Relaxed surfaces of La2Ni2Zn (Immm)

Miller indices refer to the conventional cell with roughly a = 4.3 Å, b = 5.4 Å, c = 8.3 Å. A slab's termination, or an adsorbate's site, needn't be the most stable one. Unless it was free, the lattice is the bulk crystal's, which may come from another functional.

A (011) slab with La6Ni6 beyond the crystal's formula (14 La, 14 Ni and 4 Zn atoms), relaxed in PBEsol:
32
Lattice="4.3282 0 0 0 9.9569 0 0 0 31.4896" pbc="T T F"
La 2.164 1.691 8.782
La 2.164 8.133 8.829
La 0 4.846 9.767
Ni 0 9.679 9.996
Ni 0 2.065 10.499
Ni 2.164 6.125 10.625
Zn 2.164 0.041 11.262
La 0 7.705 12.098
La 2.164 2.946 12.34
Ni 0 0.708 12.472
Ni 2.164 5.801 12.87
La 2.164 0.029 14.335
La 0 4.966 14.37
Ni 0 2.154 14.593
Ni 2.164 7.157 14.762
Zn 2.164 2.926 15.745
Zn 0 7.905 15.745
Ni 2.164 8.652 16.728
Ni 0 3.698 16.897
La 0 0.887 17.119
La 2.164 5.823 17.154
Ni 2.164 0.051 18.62
Ni 0 5.144 19.018
La 2.164 2.906 19.149
La 0 8.104 19.391
Zn 2.164 5.811 20.228
Ni 2.164 9.684 20.865
Ni 0 3.787 20.991
Ni 0 6.13 21.493
La 0 1.006 21.723
La 2.164 4.161 22.708
La 2.164 7.676 22.661

A (011) slab with La2Zn beyond the crystal's formula (6 La, 4 Ni and 3 Zn atoms), relaxed in PBEsol:
13
Lattice="4.3282 0 0 2.1641 4.9785 0 0 0 27.4583" pbc="T T F"
La 4.328 4.328 7.98
Zn 2.164 2.685 9.264
La 4.328 0.716 10.509
Ni 4.328 3.659 10.481
La 2.164 2.942 12.38
Ni 2.164 0.154 12.601
Zn 4.328 0.874 13.729
Ni 2.164 1.593 14.857
La 4.328 3.784 15.078
La 4.328 1.031 16.95
Ni 2.164 3.066 16.977
Zn 4.328 4.041 18.194
La 2.164 2.397 19.478

A (011) slab with La2Zn beyond the crystal's formula (12 La, 10 Ni and 6 Zn atoms), relaxed in PBEsol:
28
Lattice="4.3282 0 0 0 9.9569 0 0 0 27.4583" pbc="T T F"
La 2.164 9.475 7.723
La 0 4.974 7.883
Ni 2.164 6.95 8.497
Zn 2.164 2.867 9.171
Zn 0 7.878 9.16
Ni 2.164 8.766 10.32
La 0 0.926 10.396
Ni 0 3.761 10.39
La 2.164 5.625 10.679
La 0 8.012 12.242
La 2.164 2.93 12.445
Ni 2.164 0.167 12.515
Ni 0 5.087 12.713
Zn 0 0.874 13.729
Zn 2.164 5.852 13.729
Ni 0 6.617 14.746
Ni 2.164 1.58 14.943
La 2.164 8.774 15.013
La 0 3.692 15.216
La 2.164 6.08 16.779
La 0 0.821 17.062
Ni 2.164 2.939 17.139
Ni 0 7.943 17.068
Zn 0 3.826 18.298
Zn 2.164 8.837 18.287
Ni 2.164 4.754 18.962
La 0 6.73 19.576
La 2.164 2.23 19.735

A (011) slab with La6Ni4 beyond the crystal's formula (14 La, 12 Ni and 4 Zn atoms), relaxed in PBEsol:
30
Lattice="5.4285 0 0 1.9776 7.9388 0 0 0 31.036" pbc="T T F"
La 1.306 0.072 9.075
La 6.504 4.92 9.433
La 3.893 2.33 9.806
Ni 3.595 5.933 10.318
Ni 1.378 2.786 11.005
Zn 5.597 7.3 10.959
Ni 1.715 5.469 12.051
Ni 3.373 1.51 12.306
La 0.737 0.305 12.355
La 4.396 4.345 12.364
La 1.828 3.19 14.069
La 5.616 7.135 14.117
Ni 4.69 2.031 14.43
Ni 2.984 6.022 14.449
Zn 0.831 0.37 15.509
Zn 4.474 4.296 15.527
Ni 6.044 2.635 16.605
Ni 4.299 6.583 16.587
La 1.667 5.47 16.919
La 3.478 1.476 16.967
La 0.91 0.321 18.672
Ni 1.932 3.156 18.73
La 4.568 4.361 18.681
Ni 5.568 7.136 18.985
Ni 3.928 1.88 20.031
Zn 1.686 5.304 20.077
Ni 3.688 6.671 20.718
La 1.412 2.336 21.23
La 6.207 7.685 21.603
La 3.999 4.594 21.961

A (011) slab with La4Zn beyond the crystal's formula (14 La, 10 Ni and 6 Zn atoms), relaxed in PBEsol:
30
Lattice="4.3282 0 0 0 9.9569 0 0 0 31.994" pbc="T T F"
La 0 3.789 8.014
Zn 2.164 2.62 9.542
La 0 0.56 10.45
La 2.164 5.609 10.515
Ni 0 3.533 10.572
La 0 7.864 12.34
La 2.164 2.893 12.503
Ni 2.164 0.092 12.578
Ni 0 5.163 12.563
Zn 0 0.817 13.675
Zn 2.164 5.862 13.697
Ni 2.164 1.573 14.917
Ni 0 6.623 14.865
La 0 3.737 15.115
La 2.164 8.69 15.114
La 0 0.961 16.88
La 2.164 5.915 16.879
Ni 2.164 3.029 17.129
Ni 0 8.079 17.077
Zn 0 3.79 18.297
Zn 2.164 8.834 18.319
Ni 2.164 4.489 19.431
Ni 0 9.559 19.416
La 0 6.759 19.491
La 2.164 1.788 19.654
Ni 2.164 6.119 21.422
La 0 4.043 21.479
La 2.164 9.091 21.544
Zn 0 7.032 22.452
La 2.164 5.863 23.98

A (011) slab with La2 beyond the crystal's formula (14 La, 12 Ni and 6 Zn atoms), relaxed in PBEsol:
32
Lattice="4.3282 0 0 0 9.9569 0 0 0 31.036" pbc="T T F"
La 0 7.627 8.039
La 2.164 0.372 9.438
La 0 4.697 9.488
Ni 2.164 7.353 9.788
Ni 0 2.171 10.308
Zn 0 7.934 10.932
Zn 2.164 3.028 11.01
Ni 2.164 8.712 12.024
Ni 0 3.851 12.163
La 2.164 5.927 12.252
La 0 0.662 12.396
La 2.164 3.012 14.077
La 0 7.956 14.208
Ni 0 5.165 14.347
Ni 2.164 0.107 14.419
Zn 0 0.874 15.518
Zn 2.164 5.852 15.518
Ni 2.164 1.64 16.617
Ni 0 6.539 16.689
La 0 3.748 16.828
La 2.164 8.692 16.959
La 0 1.086 18.64
La 2.164 5.777 18.784
Ni 0 7.853 18.873
Ni 2.164 2.992 19.012
Zn 2.164 8.676 20.026
Zn 0 3.77 20.104
Ni 0 9.533 20.728
Ni 2.164 4.351 21.248
La 0 7.007 21.548
La 2.164 1.375 21.598
La 0 4.077 22.997

A (011) slab with La2Zn3 beyond the crystal's formula (12 La, 10 Ni and 8 Zn atoms), relaxed in PBEsol:
30
Lattice="4.3282 0 0 0 9.9569 0 0 0 27.4583" pbc="T T F"
La 0 4.76 7.689
La 2.164 0.33 7.754
Zn 2.164 7.166 7.912
Ni 0 2.183 8.52
Zn 0 7.971 9.022
Zn 2.164 3.072 9.21
Ni 2.164 8.796 10.161
Ni 0 3.879 10.366
La 0 0.735 10.627
La 2.164 5.876 10.604
La 2.164 3.023 12.339
La 0 7.974 12.3
Ni 2.164 0.121 12.624
Ni 0 5.153 12.612
Zn 0 0.874 13.729
Zn 2.164 5.852 13.729
Ni 2.164 1.627 14.834
Ni 0 6.552 14.846
La 2.164 8.681 15.119
La 0 3.73 15.159
La 0 1.012 16.831
La 2.164 5.828 16.854
Ni 0 7.825 17.092
Ni 2.164 2.909 17.297
Zn 2.164 8.632 18.249
Zn 0 3.733 18.436
Ni 0 9.521 18.939
Zn 2.164 4.538 19.546
La 2.164 1.417 19.704
La 0 6.944 19.769

A (011) slab (6 La, 6 Ni and 3 Zn atoms), relaxed in PBEsol:
15
Lattice="4.3282 0 0 2.1641 4.9785 0 0 0 27.4583" pbc="T T F"
La 2.164 0.093 7.77
Ni 4.328 2.122 8.435
Zn 2.164 2.998 9.105
Ni 4.328 3.852 10.268
La 4.328 0.816 10.614
La 2.164 3.027 12.327
Ni 2.164 0.137 12.638
Zn 4.328 0.874 13.729
Ni 2.164 1.61 14.82
La 4.328 3.699 15.132
La 4.328 0.931 16.845
Ni 2.164 2.874 17.191
Zn 4.328 3.728 18.353
Ni 2.164 4.603 19.023
La 2.164 1.655 19.688

A (011) slab with La4Zn beyond the crystal's formula (14 La, 10 Ni and 6 Zn atoms), relaxed in PBEsol:
30
Lattice="4.3282 0 0 0 9.9569 0 0 0 27.4583" pbc="T T F"
La 2.164 7.2 7.09
La 0 4.365 7.447
La 2.164 0.346 7.787
Ni 0 2.17 8.61
Zn 0 7.987 9.015
Zn 2.164 3.049 9.251
Ni 2.164 8.685 10.186
Ni 0 3.841 10.443
La 2.164 5.959 10.381
La 0 0.641 10.682
La 2.164 3.058 12.293
La 0 7.926 12.369
Ni 0 5.169 12.571
Ni 2.164 0.099 12.666
Zn 0 0.874 13.729
Zn 2.164 5.852 13.729
Ni 2.164 1.648 14.792
Ni 0 6.535 14.887
La 0 3.778 15.09
La 2.164 8.646 15.166
La 0 1.106 16.777
Ni 0 7.863 17.015
La 2.164 5.745 17.077
Ni 2.164 3.019 17.272
Zn 2.164 8.655 18.207
Zn 0 3.717 18.443
Ni 0 9.534 18.849
La 2.164 1.401 19.672
La 0 7.339 20.011
La 2.164 4.504 20.368

A (011) slab with La2Zn3 beyond the crystal's formula (6 La, 4 Ni and 5 Zn atoms), relaxed in PBEsol:
15
Lattice="4.3282 0 0 2.1641 4.9785 0 0 0 27.4583" pbc="T T F"
La 2.164 0.124 7.707
Zn 4.328 2.225 8.057
Zn 2.164 3.12 9.086
Ni 4.328 3.883 10.25
La 4.328 0.823 10.655
La 2.164 3.006 12.292
Ni 2.164 0.144 12.618
Zn 4.328 0.874 13.729
Ni 2.164 1.603 14.84
La 4.328 3.719 15.166
La 4.328 0.924 16.804
Ni 2.164 2.842 17.208
Zn 4.328 3.606 18.372
Zn 2.164 4.501 19.402
La 2.164 1.623 19.751
